Relaxed crystal structures

Cr5Ge (P4/nmm), relaxed in r2SCAN:
{"group": "P4/nmm", "origin": 2, "cell": {"a": 4.174, "c": 9.006}, "sites": [["Cr", "2a", 0.75, 0.25, 0], ["Cr", "2c", 0.25, 0.25, 0.1751], ["Cr", "2c", 0.25, 0.25, 0.5041], ["Cr", "4f", 0.75, 0.25, 0.3392], ["Ge", "2c", 0.25, 0.25, 0.8353]]}

Cr5Ge (P-3m1), relaxed in r2SCAN:
{"group": "P-3m1", "cell": {"a": 4.198, "c": 5.184}, "sites": [["Ge", "1a", 0, 0, 0], ["Cr", "1b", 0, 0, 0.5], ["Cr", "2d", "1/3", "2/3", 0.1734], ["Cr", "2d", "1/3", "2/3", 0.6676]]}

Cr5Ge (Cmmm), relaxed in r2SCAN:
{"group": "Cmmm", "cell": {"a": 4.222, "b": 9.102, "c": 4.224}, "sites": [["Ge", "2a", 0, 0, 0], ["Cr", "2c", 0.5, 0, 0.5], ["Cr", "4i", 0, 0.3285, 0], ["Cr", "4j", 0, 0.1695, 0.5]]}

Cr5Ge (C2/m), relaxed in r2SCAN:
{"group": "C2/m", "cell": {"a": 9.039, "b": 4.241, "c": 5.212, "beta": 125.54}, "sites": [["Ge", "2a", 0, 0, 0], ["Cr", "2c", 0, 0, 0.5], ["Cr", "4i", 0.3356, 0, 0.1672], ["Cr", "4i", 0.33, 0, 0.6581]]}

Cr5Ge (P4/mmm), relaxed in r2SCAN:
{"group": "P4/mmm", "cell": {"a": 3.009, "c": 8.701}, "sites": [["Ge", "1a", 0, 0, 0], ["Cr", "2h", 0.5, 0.5, 0.166], ["Cr", "2g", 0, 0, 0.3292], ["Cr", "1d", 0.5, 0.5, 0.5]]}

Cr5Ge (P-3m1), relaxed in r2SCAN:
{"group": "P-3m1", "cell": {"a": 4.242, "c": 10.48}, "sites": [["Ge", "2d", "1/3", "2/3", 0.2092], ["Cr", "2d", "1/3", "2/3", 0.4604], ["Cr", "2d", "1/3", "2/3", 0.7048], ["Cr", "2d", "1/3", "2/3", 0.9572], ["Cr", "2c", 0, 0, 0.1233], ["Cr", "2c", 0, 0, 0.3764]]}

Cr5Ge (Immm), relaxed in r2SCAN:
{"group": "Immm", "cell": {"a": 4.201, "b": 12.622, "c": 5.932}, "sites": [["Ge", "4g", 0, 0.3328, 0], ["Cr", "2a", 0, 0, 0], ["Cr", "2c", 0.5, 0.5, 0], ["Cr", "4h", 0, 0.3336, 0.5], ["Cr", "4j", 0.5, 0, 0.2454], ["Cr", "8l", 0, 0.1641, 0.2469]]}

Cr5Ge (P42/mmc), relaxed in r2SCAN:
{"group": "P4_2/mmc", "cell": {"a": 4.577, "c": 13.661}, "sites": [["Ge", "4i", 0, 0.5, 0.3326], ["Cr", "2c", 0, 0.5, 0], ["Cr", "2e", 0, 0, 0.25], ["Cr", "4g", 0, 0, 0.0812], ["Cr", "4k", 0.2561, 0.5, 0.5], ["Cr", "8p", 0.5, 0.2498, 0.3372]]}

Cr5Ge (R-3m), relaxed in r2SCAN:
{"group": "R-3m", "cell": {"a": 4.187, "c": 70.431}, "sites": [["Ge", "6c", 0, 0, 0.3386], ["Ge", "6c", 0, 0, 0.3737], ["Cr", "6c", 0, 0, 0.0531], ["Cr", "6c", 0, 0, 0.7283], ["Cr", "6c", 0, 0, 0.4099], ["Cr", "6c", 0, 0, 0.0877], ["Cr", "6c", 0, 0, 0.7665], ["Cr", "6c", 0, 0, 0.4454], ["Cr", "6c", 0, 0, 0.1242], ["Cr", "6c", 0, 0, 0.803], ["Cr", "6c", 0, 0, 0.4818], ["Cr", "6c", 0, 0, 0.1606]]}

Cr5Ge (C2/c), relaxed in r2SCAN:
{"group": "C2/c", "cell": {"a": 5.207, "b": 8.495, "c": 7.346, "beta": 90.09}, "sites": [["Ge", "4e", 0, 0.1246, 0.25], ["Cr", "4e", 0, 0.6247, 0.25], ["Cr", "8f", 0.828, 0.128, 0.5857], ["Cr", "8f", 0.3308, 0.1231, 0.5814]]}

Cr5Ge (I4/mmm), relaxed in r2SCAN:
{"group": "I4/mmm", "cell": {"a": 4.184, "c": 17.977}, "sites": [["Ge", "4e", 0, 0, 0.3319], ["Cr", "2a", 0, 0, 0], ["Cr", "2b", 0, 0, 0.5], ["Cr", "4e", 0, 0, 0.1643], ["Cr", "4d", 0, 0.5, 0.25], ["Cr", "8g", 0, 0.5, 0.081]]}

Cr5Ge (P-3m1), relaxed in r2SCAN:
{"group": "P-3m1", "cell": {"a": 4.188, "c": 10.325}, "sites": [["Ge", "2d", "1/3", "2/3", 0.834], ["Cr", "1a", 0, 0, 0], ["Cr", "1b", 0, 0, 0.5], ["Cr", "2c", 0, 0, 0.2551], ["Cr", "2d", "1/3", "2/3", 0.084], ["Cr", "2d", "1/3", "2/3", 0.3338], ["Cr", "2d", "1/3", "2/3", 0.5801]]}

Cr5Ge (P-3m1), relaxed in r2SCAN:
{"group": "P-3m1", "cell": {"a": 4.211, "c": 10.67}, "sites": [["Ge", "2c", 0, 0, 0.1365], ["Cr", "2c", 0, 0, 0.3819], ["Cr", "2d", "1/3", "2/3", 0.2163], ["Cr", "2d", "1/3", "2/3", 0.459], ["Cr", "2d", "1/3", "2/3", 0.7017], ["Cr", "2d", "1/3", "2/3", 0.9543]]}

Cr5Ge (P4/nmm), no spin, relaxed in r2SCAN:
{"group": "P4/nmm", "origin": 2, "cell": {"a": 4.039, "c": 8.578}, "sites": [["Cr", "2a", 0.75, 0.25, 0], ["Cr", "2c", 0.25, 0.25, 0.167], ["Cr", "2c", 0.25, 0.25, 0.5032], ["Cr", "4f", 0.75, 0.25, 0.3421], ["Ge", "2c", 0.25, 0.25, 0.8302]]}
